Relaxed structures from a DFT study of these cases:
- an O vacancy near the interface of amorphous HfO2 on amorphous InGaZn4O7
- an O vacancy with added 2 H near the interface of amorphous HfO2 on amorphous InGaZn4O7

They can include metastable forms and reference structures, such as a clean host or a free molecule. Learned potentials proposed many of the starting structures, and made any amorphous part.

A periodic cell (Ga11H2Hf40In11O156Zn44, charge +2), relaxed in r2SCAN:
264
Lattice="11 0 0 0 11 0 0 0 26.5684" pbc="T T T"
O 4.474 8.649 0.058
Zn 10.062 0.583 0.228
O 10.977 6.881 0.488
O 3.155 6.348 0.557
In 1.574 2.573 0.856
O 6.809 9.111 1.036
Zn 7.303 7.236 1.094
O 6.307 5.575 1.238
O 2.097 9.841 1.251
O 1.411 4.54 1.438
Zn 5.649 2.123 1.452
Zn 3.129 8.177 1.458
O 5.356 0.207 1.56
H 1.242 9.799 1.701
H 9.481 10.807 1.671
In 7.676 10.921 1.83
O 10.786 1.952 1.904
Zn 4.468 5.685 2.013
Zn 9.939 6.435 1.977
Zn 3.486 0.099 2.11
O 7.586 2.04 2.344
O 2.618 1.8 2.489
O 5.074 3.649 2.487
O 9.053 4.488 2.611
Ga 9.289 2.658 2.731
Zn 6.936 4.387 2.663
Zn 5.668 8.965 2.691
O 8.383 7.222 2.807
O 4.354 7.645 2.879
Zn 1.421 5.146 3.247
Zn 0.867 1.842 3.63
O 3.331 5.427 3.681
O 0.033 6.415 3.705
O 7.004 10.024 3.69
In 3.611 3.228 3.847
O 3.968 10.46 3.927
O 10.22 9.288 3.97
O 9.858 1.977 4.445
O 1.599 3.5 4.447
In 8.882 5.758 4.365
O 2.133 8.348 4.446
Zn 8.333 8.723 4.372
Zn 5.672 0.225 4.461
O 6.997 4.84 4.595
Ga 3.551 7.026 4.635
Zn 10.05 0.043 4.693
Ga 0.319 7.996 4.664
O 1.264 0.36 5.026
O 4.974 2.066 4.989
Ga 2.666 10.022 5.109
Zn 6.326 3.345 5.519
O 8.17 7.269 5.72
O 4.983 7.403 5.724
Zn 0.968 4.723 5.938
O 9.967 4.973 5.977
Zn 9.523 3.056 6.148
O 8.867 10.487 6.123
Zn 6.431 6.16 6.164
O 2.326 6.108 6.27
O 5.941 10.877 6.424
O 0.046 7.945 6.506
Ga 1.171 1.38 6.6
O 7.713 2.447 6.745
Zn 4.64 1.349 6.789
Zn 5.306 9.001 6.764
O 3.227 9.522 6.822
O 0.414 3.005 6.923
O 5.294 4.509 6.867
Ga 7.634 0.53 6.96
Zn 10.184 9.592 7.31
O 2.826 1.171 7.382
In 9.421 6.644 7.385
Zn 3.656 5.314 7.492
Zn 1.916 7.666 7.534
O 0.13 0.3 7.678
O 7.565 5.564 7.963
O 6.318 8.363 8.345
In 6.542 3.687 8.438
Ga 2.622 10.48 8.432
O 5.202 2.054 8.51
Zn 0.606 3.911 8.718
O 10.673 5.611 8.743
O 9.382 8.436 8.727
O 7.663 0.304 8.764
O 3.466 6.914 8.838
O 1.443 9.089 8.819
O 2.571 4.165 8.877
Zn 3.276 2.377 9.211
Ga 0.216 0.946 9.414
Zn 4.601 8.378 9.445
Zn 5.711 0.57 9.63
In 6.703 6.485 9.625
O 4.167 10.271 9.553
O 2.02 0.791 9.813
O 10.656 2.614 9.808
In 7.681 9.375 9.794
O 5.321 4.909 10.023
In 10.932 8.961 10.29
Zn 8.247 1.375 10.428
O 7.352 3.144 10.406
In 3.264 5.528 10.438
O 10.091 10.894 10.363
Ga 10.274 5.936 10.483
O 8.416 6.139 10.872
O 6.025 8.028 10.856
O 4.058 2.104 11.03
O 6.876 0.007 11.097
O 0.529 7.138 11.076
Zn 5.559 3.362 11.355
In 3.312 0 11.506
O 8.921 8.89 11.487
Zn 8.409 4.283 11.625
O 10.411 4.562 11.725
Zn 10.774 2.637 11.767
O 1.574 9.815 11.917
O 2.277 4.598 12.066
O 3.701 6.894 12.101
Zn 2.061 7.976 12.154
Zn 9.418 10.643 12.232
O 9.083 1.614 12.274
Zn 2.746 2.677 12.404
Zn 8.278 7.41 12.531
Ga 5.151 7.968 12.571
O 4.684 9.756 12.578
Zn 6.365 10.783 12.938
O 1.013 1.832 12.992
Zn 0.588 5.456 13.049
O 5.141 4.02 13.151
O 6.531 7.043 13.414
O 3.705 0.966 13.452
O 8.179 4.118 13.554
Zn 3.496 5.153 13.575
Zn 1.045 10.883 13.676
O 6.539 1.622 13.769
Ga 8.265 2.281 13.836
O 9.543 6.688 13.845
O 1.39 7.137 13.763
O 10.209 9.999 13.875
Zn 6.471 5.098 13.964
Zn 10.743 8.142 14.279
O 7.143 9.604 14.291
O 2.964 3.239 14.4
O 10.955 4.289 14.624
Zn 4.078 10.292 14.59
Hf 4.813 2.244 14.662
O 4.515 8.243 14.726
O 2.18 9.775 14.889
Hf 1.15 2.714 14.984
O 9.307 1.532 15.155
Hf 9.282 5.268 15.279
O 3.132 5.79 15.406
Hf 2.583 7.742 15.39
Hf 8.734 10.339 15.362
Hf 6.503 7.854 15.521
O 7.264 5.906 15.591
O 0.962 0.909 15.685
O 4.772 0.7 16.019
O 5.147 3.788 16.011
O 0.639 7.995 16.117
O 8.463 8.35 16.095
O 8.217 3.779 16.217
O 7.539 0.476 16.552
O 10.215 10.023 16.654
O 1.892 3.31 16.816
Hf 1.295 10.27 16.854
Hf 3.438 4.64 17.05
O 5.393 6.564 17.017
O 5.872 9.095 17.04
O 9.816 6.017 17.07
Hf 8.764 2.084 17.176
O 2.891 8.742 17.189
Hf 6.635 4.73 17.349
Hf 10.093 8.013 17.414
Hf 5.842 0.056 17.658
O 10.3 3.511 18.03
O 1.958 0.614 18.173
Hf 4.463 7.914 18.195
O 10.166 1.044 18.291
O 7.268 2.84 18.302
O 3.007 6.19 18.304
Hf 0.951 2.276 18.485
O 4.924 4.268 18.467
O 0.354 9.33 18.618
O 7.731 5.834 18.744
O 8.784 8.638 18.908
O 7.497 0.223 19.017
O 4.649 9.887 18.981
Hf 9.636 5.106 19.13
O 5.133 1.468 19.215
O 2.345 3.751 19.237
O 0.305 6.716 19.23
Hf 9.393 10.589 19.498
O 5.669 7.415 19.83
Hf 4.242 3.214 20.028
Hf 1.892 5.632 20.031
Hf 7.7 7.614 20.234
Hf 7.236 1.956 20.259
O 8.671 3.608 20.34
Hf 1.15 8.758 20.324
O 0.624 1.999 20.503
O 2.831 7.53 20.567
Hf 4.388 10.957 20.602
O 10.969 4.631 20.742
O 8.999 1.07 20.847
O 9.039 6.373 20.916
O 2.453 10.211 21.004
O 10.955 10.352 20.982
O 5.954 3.405 21.076
O 3.367 1.673 21.168
O 3.617 4.918 21.199
O 8.411 9.503 21.281
O 6.184 0.538 21.459
Hf 9.991 2.722 21.544
Hf 4.743 7.356 21.66
O 4.866 9.406 21.846
Hf 1.608 0.859 21.89
O 0.147 7.891 21.896
O 6.825 7.923 22.167
O 1.508 5.841 22.287
Hf 10.315 5.848 22.381
O 7.922 2.554 22.69
O 5.733 5.867 22.658
Hf 6.696 9.997 22.656
Hf 9.914 9.973 22.711
O 1.753 2.985 22.869
Hf 6.545 4.061 22.923
O 10.803 1.132 22.969
Hf 2.949 4.478 23.075
O 10.336 3.883 23.222
O 8.373 5.549 23.439
Hf 1.616 7.637 23.444
O 3.655 7.604 23.38
O 8.331 10.92 23.55
O 4.67 3.395 23.573
O 0.802 9.579 23.645
O 9.073 8.358 23.773
O 2.359 0.698 23.885
Hf 7.233 7.131 24.102
O 5.739 0.633 24.304
O 0.07 6.623 24.377
Hf 0.518 2.455 24.503
O 6.244 8.972 24.511
Hf 7.73 1.524 24.623
O 2.602 5.704 24.674
Hf 4.027 1.815 24.84
Zn 9.164 4.238 24.867
O 7.269 3.601 24.954
O 5.75 6.195 25.221
O 9.565 1.898 25.326
O 2.389 3.041 25.449
Hf 4.026 7.177 25.408
O 2.08 8.256 25.385
Hf 1.744 10.323 25.415
Hf 10.049 8.001 25.539
O 10.976 4.111 25.709
O 3.688 0.09 25.966
O 8.308 7.144 25.953
O 0.897 1.063 26.114
O 10.691 9.79 26.076
Hf 5.649 10.241 26.091
Zn 5.994 4.46 26.211
O 7.372 0.437 26.318
O 5.046 2.733 26.298
Hf 1.274 5.563 26.283

A periodic cell (Ga11H2Hf40In11O156Zn44, charge +2), relaxed in r2SCAN:
264
Lattice="11 0 0 0 11 0 0 0 26.5684" pbc="T T T"
O 4.54 8.614 0.095
Zn 9.95 1.057 0.394
O 3.107 6.42 0.583
O 10.959 7.033 0.568
H 10.347 9.927 0.57
In 1.576 2.599 0.851
O 6.984 9.096 0.873
Zn 7.356 7.169 1.091
O 6.254 5.576 1.234
O 2.077 9.885 1.298
Zn 5.832 1.908 1.408
Zn 3.148 8.249 1.447
O 5.228 0.005 1.543
O 1.482 4.557 1.459
H 1.265 9.852 1.822
In 8.156 10.709 1.75
O 10.736 2.097 1.937
Zn 4.451 5.735 1.957
Zn 3.444 0.13 2.213
Zn 10.228 7.594 2.254
O 5.095 3.506 2.384
O 7.516 1.715 2.513
O 2.545 1.809 2.517
Zn 5.719 9.146 2.466
O 8.802 4.28 2.699
Zn 6.824 4.365 2.694
O 8.414 7.308 2.788
O 4.458 7.751 2.811
Ga 9.144 2.515 2.86
Zn 1.462 5.174 3.262
O 7.094 10.01 3.595
Zn 0.844 1.917 3.666
O 3.412 5.48 3.657
O 0.094 6.451 3.705
In 3.659 3.229 3.8
O 10.378 9.113 3.807
O 4.006 10.564 4.017
In 8.921 5.737 4.202
Zn 5.814 0.29 4.331
O 9.915 1.863 4.488
O 1.662 3.537 4.456
Ga 3.751 7.136 4.48
O 2.248 8.347 4.476
Zn 8.256 8.735 4.468
O 6.951 4.925 4.613
Zn 10.15 10.897 4.592
Ga 0.468 7.924 4.78
O 1.241 0.291 5.042
O 5.024 2.09 4.967
Ga 2.727 10.041 5.165
Zn 6.357 3.375 5.504
O 8.248 7.227 5.684
O 5.039 7.404 5.733
O 9.968 4.941 5.887
Zn 0.965 4.679 5.968
O 8.909 10.381 6.019
Zn 9.537 3.037 6.132
Zn 6.48 6.152 6.158
O 6.006 10.871 6.341
O 2.237 6.049 6.4
Ga 1.159 1.331 6.607
O 0.077 7.95 6.558
Zn 4.664 1.316 6.726
O 7.743 2.41 6.708
Zn 5.358 9.023 6.735
Ga 7.699 0.488 6.88
O 0.411 2.962 6.936
O 5.304 4.482 6.892
O 3.289 9.498 6.859
O 2.84 1.13 7.342
In 9.45 6.576 7.336
Zn 10.184 9.576 7.322
Zn 3.655 5.273 7.462
Zn 1.945 7.6 7.615
O 0.103 0.28 7.702
O 7.59 5.532 7.945
O 6.349 8.347 8.323
In 6.551 3.651 8.427
Ga 2.671 10.451 8.433
O 5.218 2.002 8.482
O 7.736 0.258 8.697
Zn 0.638 3.869 8.73
O 10.655 5.543 8.736
O 9.397 8.393 8.714
O 1.484 9.068 8.847
O 2.593 4.123 8.898
O 3.51 6.88 8.868
Zn 3.317 2.344 9.195
Ga 0.258 0.917 9.436
Zn 4.636 8.354 9.42
Zn 5.796 0.517 9.549
O 4.226 10.255 9.543
In 6.727 6.449 9.602
O 2.067 0.766 9.795
In 7.709 9.337 9.768
O 10.722 2.582 9.873
O 5.357 4.871 10.027
In 10.921 8.92 10.264
Zn 8.311 1.361 10.385
O 7.383 3.109 10.389
In 3.302 5.472 10.438
O 10.125 10.867 10.38
Ga 10.282 5.887 10.476
O 6.072 8 10.837
O 8.425 6.104 10.874
O 4.048 2.121 11.047
O 0.543 7.103 11.044
O 6.939 10.994 11.059
Zn 5.591 3.329 11.354
In 3.391 0.014 11.477
O 8.932 8.852 11.477
Zn 8.419 4.253 11.637
Zn 10.814 2.621 11.838
O 10.427 4.546 11.757
O 1.651 9.821 11.893
O 2.283 4.592 12.091
O 3.733 6.883 12.086
Zn 2.097 7.961 12.066
Zn 9.368 10.621 12.215
O 9.105 1.613 12.269
Zn 2.759 2.671 12.468
Zn 8.265 7.376 12.523
Ga 5.177 7.976 12.528
O 4.731 9.761 12.538
Zn 6.392 10.785 12.911
O 5.161 4.025 13.133
Zn 0.599 5.509 13.052
O 1.011 1.812 13.154
O 6.505 7.048 13.439
O 3.747 0.974 13.455
Zn 3.539 5.19 13.539
Zn 1.054 10.825 13.541
O 8.189 4.121 13.572
O 6.558 1.617 13.747
O 1.387 7.244 13.709
Ga 8.282 2.281 13.827
O 9.544 6.691 13.841
O 10.22 10.023 13.847
Zn 6.471 5.082 14.029
Zn 10.715 8.165 14.28
O 7.173 9.615 14.28
O 3.003 3.248 14.447
Zn 4.07 10.353 14.623
Hf 4.855 2.27 14.667
O 0.007 4.355 14.667
O 4.492 8.373 14.751
O 2.092 9.997 15.001
O 9.307 1.523 15.148
Hf 1.176 2.8 15.085
Hf 9.295 5.3 15.31
O 3.156 5.915 15.319
Hf 2.546 7.846 15.351
Hf 8.756 10.359 15.365
Hf 6.508 7.89 15.518
O 7.29 5.946 15.625
O 5.241 3.862 15.941
O 4.795 0.756 16.045
O 0.626 7.916 16.094
O 8.471 8.378 16.105
O 8.254 3.794 16.227
O 0.843 1.287 16.288
O 7.574 0.459 16.591
O 10.289 10.028 16.594
O 1.983 3.526 16.858
Hf 3.543 4.804 16.973
O 5.328 6.547 16.988
Hf 1.316 10.371 16.995
O 9.809 6.035 17.111
O 5.879 9.095 17.052
Hf 8.808 2.087 17.181
O 2.866 8.784 17.187
Hf 6.666 4.711 17.365
Hf 10.111 8.041 17.412
Hf 5.854 0.066 17.687
O 10.306 3.511 18.042
Hf 4.442 7.932 18.185
O 10.131 1.019 18.347
O 7.277 2.815 18.286
O 3.007 6.211 18.323
O 2.059 0.575 18.413
Hf 0.996 2.271 18.381
O 4.923 4.249 18.438
O 0.356 9.345 18.624
O 7.712 5.835 18.752
O 8.782 8.647 18.907
O 4.64 9.889 18.98
O 7.45 0.202 19.062
Hf 9.623 5.109 19.141
O 5.115 1.476 19.223
O 2.289 3.722 19.339
O 0.315 6.757 19.276
Hf 9.351 10.595 19.543
O 5.643 7.412 19.808
Hf 4.204 3.216 20.013
Hf 1.881 5.621 20.048
Hf 7.676 7.629 20.227
Hf 7.195 1.955 20.277
O 8.645 3.611 20.333
Hf 1.118 8.734 20.347
O 0.568 2.01 20.469
O 2.807 7.543 20.563
Hf 4.34 10.948 20.605
O 10.938 4.648 20.753
O 8.949 1.066 20.888
O 9.028 6.397 20.903
O 10.927 10.347 21.006
O 5.916 3.412 21.069
O 2.413 10.19 21.076
O 3.352 1.674 21.182
O 3.613 4.965 21.216
O 8.374 9.501 21.291
O 6.135 0.526 21.462
Hf 9.969 2.72 21.533
Hf 4.706 7.344 21.639
Hf 1.564 0.894 21.832
O 4.818 9.394 21.851
O 0.122 7.913 21.951
O 6.779 7.925 22.139
O 1.472 5.855 22.316
Hf 10.28 5.837 22.377
O 7.866 2.541 22.678
O 5.734 5.875 22.658
Hf 6.638 9.997 22.68
Hf 9.862 9.977 22.722
O 1.766 3.021 22.881
Hf 6.522 4.053 22.92
O 10.775 1.151 22.958
Hf 2.941 4.528 23.107
O 10.328 3.879 23.223
O 8.35 5.521 23.397
O 3.607 7.515 23.36
Hf 1.571 7.637 23.498
O 4.646 3.401 23.582
O 8.299 10.909 23.597
O 8.967 8.346 23.769
O 0.587 9.518 23.846
O 2.247 0.686 23.88
Hf 7.139 7.066 24.049
O 5.729 0.568 24.246
O 0.024 6.603 24.423
Hf 0.525 2.457 24.483
O 6.179 8.908 24.5
Hf 7.665 1.536 24.625
O 2.527 5.709 24.746
Hf 4.022 1.791 24.818
O 7.227 3.613 24.943
Zn 9.158 4.208 24.886
O 5.678 6.123 25.201
O 9.509 2.018 25.289
Hf 4.012 7.188 25.416
O 2.154 8.328 25.372
Hf 1.744 10.369 25.444
O 2.403 2.946 25.464
Hf 9.92 7.903 25.488
O 0.026 4.118 25.732
O 3.668 0.029 25.882
O 8.272 6.949 25.891
O 0.786 1.051 26.149
Hf 5.673 10.228 26.097
Zn 5.95 4.399 26.241
O 5.079 2.605 26.287
O 10.666 9.665 26.251
O 7.251 0.58 26.373
Hf 1.206 5.641 26.384

A periodic cell (Ga11H2Hf40In11O156Zn44, charge +1, net moment 1 μB), relaxed in r2SCAN:
264
Lattice="11 0 0 0 11 0 0 0 26.5684" pbc="T T T"
O 4.481 8.63 0.102
Zn 10.086 0.637 0.244
O 3.09 6.397 0.604
O 10.977 7.125 0.592
In 1.535 2.635 0.812
O 6.839 9.057 1.004
Zn 7.371 7.164 1.108
O 6.262 5.58 1.248
O 2.08 9.871 1.26
O 1.384 4.573 1.426
O 5.324 0.123 1.544
Zn 5.711 2.04 1.456
Zn 3.118 8.22 1.504
H 1.24 9.875 1.737
H 9.54 10.683 1.659
In 7.742 10.793 1.817
O 10.73 1.929 1.854
Zn 4.447 5.712 2.016
Zn 3.47 0.127 2.116
Zn 10.2 7.654 2.261
O 2.573 1.822 2.446
O 7.551 1.818 2.4
O 5.088 3.586 2.458
O 8.867 4.308 2.668
Zn 6.875 4.385 2.696
Zn 5.691 8.937 2.658
Ga 9.216 2.538 2.762
O 8.396 7.333 2.814
O 4.36 7.647 2.894
Zn 1.397 5.153 3.231
Zn 0.851 1.85 3.597
O 3.337 5.409 3.666
O 0.068 6.474 3.692
O 6.998 9.985 3.692
In 3.615 3.212 3.828
O 10.327 9.137 3.834
O 3.964 10.515 3.938
In 8.944 5.75 4.205
Zn 5.702 0.252 4.415
O 9.899 1.868 4.433
O 1.588 3.499 4.411
O 2.198 8.337 4.466
Zn 8.275 8.768 4.543
O 6.995 4.902 4.615
Ga 3.593 6.992 4.65
Zn 10.157 10.925 4.633
Ga 0.425 7.94 4.781
O 1.24 0.297 5.022
O 5.001 2.075 4.976
Ga 2.708 10.018 5.131
Zn 6.363 3.358 5.498
O 8.252 7.221 5.701
O 5.029 7.377 5.728
Zn 1.003 4.694 5.928
O 10.005 4.956 5.886
O 8.897 10.358 6.025
Zn 9.555 3.045 6.091
Zn 6.488 6.141 6.153
O 2.356 6.098 6.26
O 5.978 10.86 6.393
Ga 1.167 1.347 6.59
O 0.099 7.94 6.573
O 7.759 2.397 6.689
Zn 5.344 8.988 6.743
Zn 4.669 1.351 6.765
O 3.263 9.472 6.837
Ga 7.694 0.483 6.886
O 0.438 2.987 6.917
O 5.316 4.47 6.882
O 2.84 1.115 7.332
Zn 10.208 9.579 7.344
In 9.457 6.573 7.351
Zn 3.681 5.283 7.484
Zn 1.99 7.661 7.569
O 0.079 0.317 7.679
O 7.606 5.525 7.948
O 6.354 8.336 8.325
In 6.577 3.647 8.424
Ga 2.679 10.466 8.429
O 5.215 2.017 8.515
O 7.737 0.262 8.705
Zn 0.635 3.869 8.717
O 10.684 5.557 8.743
O 9.407 8.399 8.724
O 3.484 6.894 8.847
O 1.468 9.104 8.832
O 2.597 4.145 8.878
Zn 3.314 2.366 9.216
Ga 0.261 0.927 9.424
Zn 4.644 8.35 9.419
O 4.227 10.254 9.543
Zn 5.804 0.511 9.552
In 6.741 6.445 9.607
O 2.073 0.785 9.792
In 7.715 9.337 9.774
O 10.726 2.592 9.874
O 5.348 4.886 10.03
In 10.931 8.926 10.273
Zn 8.313 1.37 10.393
O 7.386 3.12 10.409
In 3.294 5.491 10.443
O 10.138 10.878 10.384
Ga 10.304 5.892 10.484
O 6.075 8.007 10.838
O 8.445 6.113 10.882
O 6.948 0 11.072
O 4.043 2.137 11.067
O 0.563 7.111 11.057
Zn 5.589 3.349 11.359
In 3.406 0.025 11.483
O 8.947 8.864 11.488
Zn 8.435 4.259 11.642
Zn 10.825 2.622 11.838
O 10.441 4.55 11.767
O 1.668 9.831 11.905
O 2.29 4.605 12.108
O 3.747 6.889 12.103
Zn 2.112 7.971 12.078
Zn 9.385 10.632 12.221
O 9.116 1.619 12.28
Zn 2.757 2.679 12.479
Zn 8.289 7.38 12.524
Ga 5.193 7.983 12.527
O 4.743 9.769 12.557
Zn 6.407 10.796 12.923
Zn 0.617 5.511 13.058
O 1.016 1.818 13.167
O 5.176 4.033 13.156
O 6.527 7.062 13.442
O 3.761 0.981 13.474
O 8.21 4.13 13.584
Zn 3.548 5.191 13.567
Zn 1.073 10.832 13.551
O 1.408 7.245 13.723
O 6.571 1.626 13.771
Ga 8.294 2.289 13.836
O 9.562 6.7 13.852
O 10.238 10.03 13.859
Zn 6.492 5.1 14.021
Zn 10.737 8.171 14.286
O 7.186 9.625 14.299
O 3.011 3.255 14.449
Zn 4.09 10.356 14.629
Hf 4.864 2.281 14.683
O 0.021 4.36 14.68
O 4.512 8.371 14.768
O 2.114 9.999 15.011
Hf 1.189 2.806 15.096
O 9.32 1.53 15.158
Hf 9.306 5.302 15.312
O 3.167 5.912 15.363
Hf 2.572 7.844 15.362
Hf 8.775 10.366 15.375
Hf 6.53 7.899 15.521
O 7.299 5.949 15.629
O 5.234 3.858 15.981
O 4.814 0.76 16.059
O 0.648 7.931 16.102
O 8.493 8.379 16.11
O 8.265 3.799 16.239
O 0.852 1.286 16.29
O 7.598 0.462 16.609
O 10.299 10.032 16.614
O 2.002 3.524 16.868
Hf 3.552 4.811 17.033
O 5.351 6.544 17.011
Hf 1.334 10.365 16.996
O 9.826 6.035 17.111
O 5.909 9.097 17.061
Hf 8.831 2.095 17.19
O 2.895 8.775 17.198
Hf 6.681 4.713 17.378
Hf 10.131 8.036 17.418
Hf 5.875 0.073 17.697
O 10.327 3.513 18.052
Hf 4.477 7.934 18.196
O 7.298 2.813 18.299
O 2.087 0.574 18.397
O 10.15 1.018 18.354
Hf 1.018 2.264 18.388
O 3.042 6.228 18.388
O 4.951 4.257 18.478
O 0.394 9.322 18.62
O 7.737 5.835 18.762
O 8.81 8.634 18.925
O 4.67 9.889 18.985
O 7.466 0.198 19.08
O 5.139 1.478 19.237
Hf 9.65 5.114 19.153
O 2.317 3.727 19.34
O 0.327 6.727 19.279
Hf 9.366 10.593 19.547
O 5.659 7.418 19.841
Hf 4.224 3.217 20.049
Hf 1.887 5.6 20.11
Hf 7.223 1.958 20.291
O 8.676 3.604 20.343
Hf 7.697 7.628 20.254
Hf 1.132 8.72 20.357
O 0.597 1.986 20.463
Hf 4.366 10.949 20.61
O 2.797 7.512 20.674
O 10.957 4.646 20.775
O 8.978 1.068 20.893
O 9.023 6.375 20.936
O 2.439 10.188 21.022
O 10.94 10.326 20.993
O 5.949 3.414 21.087
O 3.372 1.665 21.188
O 3.613 4.915 21.277
O 8.397 9.504 21.297
O 6.157 0.536 21.48
Hf 10.012 2.721 21.534
Hf 4.734 7.341 21.683
Hf 1.589 0.863 21.846
O 0.129 7.857 21.931
O 4.842 9.398 21.861
O 6.81 7.938 22.175
O 1.48 5.809 22.36
Hf 10.281 5.851 22.422
O 7.893 2.544 22.704
O 5.781 5.875 22.672
Hf 6.666 10.006 22.689
Hf 9.899 9.976 22.727
O 1.714 2.987 22.819
Hf 6.534 4.046 22.945
O 10.799 1.127 22.965
O 10.319 3.873 23.236
Hf 2.913 4.455 23.168
O 3.66 7.546 23.411
O 8.385 5.544 23.47
Hf 1.617 7.621 23.471
O 4.668 3.386 23.582
O 0.785 9.558 23.645
O 8.323 10.921 23.567
O 9.043 8.359 23.757
O 2.349 0.688 23.852
Hf 7.192 7.104 24.098
O 5.755 0.595 24.289
Hf 0.522 2.47 24.476
O 0.048 6.656 24.456
O 6.218 8.943 24.524
Hf 7.726 1.521 24.642
Hf 4.035 1.777 24.827
O 2.539 5.721 24.752
Zn 9.172 4.221 24.914
O 7.265 3.599 24.979
O 5.711 6.155 25.225
O 9.564 1.934 25.327
O 2.421 3.031 25.348
O 2.108 8.294 25.384
Hf 1.729 10.341 25.383
Hf 4.007 7.168 25.451
Hf 9.988 8.048 25.536
O 0.019 4.144 25.72
O 3.684 0.049 25.923
O 8.282 7.128 25.932
O 10.648 9.852 26.032
O 0.918 1.098 26.095
Hf 5.646 10.216 26.108
Zn 5.973 4.424 26.243
O 7.378 0.417 26.328
O 5.065 2.661 26.3
Hf 1.183 5.708 26.36
